Relaxed crystal structures

MoB2S4 (P3m1), relaxed in r2SCAN+rVV10:
{"group": "P3m1", "cell": {"a": 3.107, "c": 13.038}, "sites": [["B", "1a", 0, 0, 0.0655], ["B", "1a", 0, 0, 0.9354], ["S", "1c", "2/3", "1/3", 0.1286], ["S", "1b", "1/3", "2/3", 0.8723], ["Mo", "1b", "1/3", "2/3", 0.5013], ["S", "1a", 0, 0, 0.3803], ["S", "1a", 0, 0, 0.6223]]}

WB2S4 (P3m1), relaxed in r2SCAN+rVV10:
{"group": "P3m1", "cell": {"a": 3.108, "c": 13.071}, "sites": [["B", "1a", 0, 0, 0.0649], ["B", "1a", 0, 0, 0.9351], ["S", "1c", "2/3", "1/3", 0.1278], ["S", "1b", "1/3", "2/3", 0.8722], ["W", "1b", "1/3", "2/3", 0.5013], ["S", "1a", 0, 0, 0.3801], ["S", "1a", 0, 0, 0.6225]]}

MoB2S4 (P3), relaxed in r2SCAN+rVV10:
{"group": "P3", "cell": {"a": 8.217, "c": 13.534}, "sites": [["B", "1a", 0, 0, 0.0632], ["B", "3d", 0.2852, 0.8569, 0.0629], ["B", "3d", 0.7147, 0.1432, 0.0634], ["B", "1a", 0, 0, 0.9378], ["B", "3d", 0.2853, 0.8568, 0.9376], ["B", "3d", 0.7148, 0.1431, 0.9381], ["S", "1c", "2/3", "1/3", 0.1243], ["S", "3d", 0.2375, 0.047, 0.1242], ["S", "3d", 0.5233, 0.905, 0.1235], ["S", "1b", "1/3", "2/3", 0.8765], ["S", "3d", 0.7625, 0.9529, 0.8768], ["S", "3d", 0.4767, 0.095, 0.8774], ["Mo", "1b", "1/3", "2/3", 0.5006], ["Mo", "3d", 0.0473, 0.2378, 0.5007], ["Mo", "3d", 0.905, 0.5238, 0.5003], ["S", "1a", 0, 0, 0.3838], ["S", "3d", 0.8571, 0.2856, 0.3837], ["S", "3d", 0.1435, 0.7152, 0.3841], ["S", "1a", 0, 0, 0.6176], ["S", "3d", 0.8565, 0.285, 0.6168], ["S", "3d", 0.143, 0.7141, 0.6173]]}

WB2S4 (P63/mmc), relaxed in r2SCAN+rVV10:
{"group": "P6_3/mmc", "cell": {"a": 3.109, "c": 26.41}, "sites": [["B", "4e", 0, 0, 0.0321], ["S", "4f", "1/3", "2/3", 0.9368], ["W", "2b", 0, 0, 0.25], ["S", "4f", "1/3", "2/3", 0.19]]}

Pt3B8S14 (P-3), relaxed in r2SCAN+rVV10:
{"group": "P-3", "cell": {"a": 6.103, "c": 12.832}, "sites": [["B", "2c", 0, 0, 0.0662], ["B", "6g", 0.4998, 0, 0.0662], ["S", "2d", "1/3", "2/3", 0.1315], ["S", "6g", 0.3334, 0.1675, 0.1311], ["Pt", "1b", 0, 0, 0.5], ["Pt", "2d", "1/3", "2/3", 0.5013], ["S", "6g", 0.332, -0.0033, 0.4029]]}

MoB2S4 (P-6m2), relaxed in r2SCAN+rVV10:
{"group": "P-6m2", "cell": {"a": 3.097, "c": 13.166}, "sites": [["B", "2g", 0, 0, 0.0655], ["S", "2i", "2/3", "1/3", 0.129], ["Mo", "1d", "1/3", "2/3", 0.5], ["S", "2g", 0, 0, 0.3799]]}

MoB2S4 (P63/mmc), relaxed in r2SCAN+rVV10:
{"group": "P6_3/mmc", "cell": {"a": 3.107, "c": 26.031}, "sites": [["B", "4e", 0, 0, 0.0326], ["S", "4f", "1/3", "2/3", 0.9358], ["Mo", "2d", "1/3", "2/3", 0.75], ["S", "4e", 0, 0, 0.1894]]}

MoB2S4 (R-3m), relaxed in r2SCAN+rVV10:
{"group": "R-3m", "cell": {"a": 3.107, "c": 78.169}, "sites": [["S", "6c", 0, 0, 0.3552], ["B", "6c", 0, 0, 0.3009], ["B", "6c", 0, 0, 0.2792], ["S", "6c", 0, 0, 0.0646], ["S", "6c", 0, 0, 0.227], ["Mo", "6c", 0, 0, 0.1265], ["S", "6c", 0, 0, 0.1866]]}
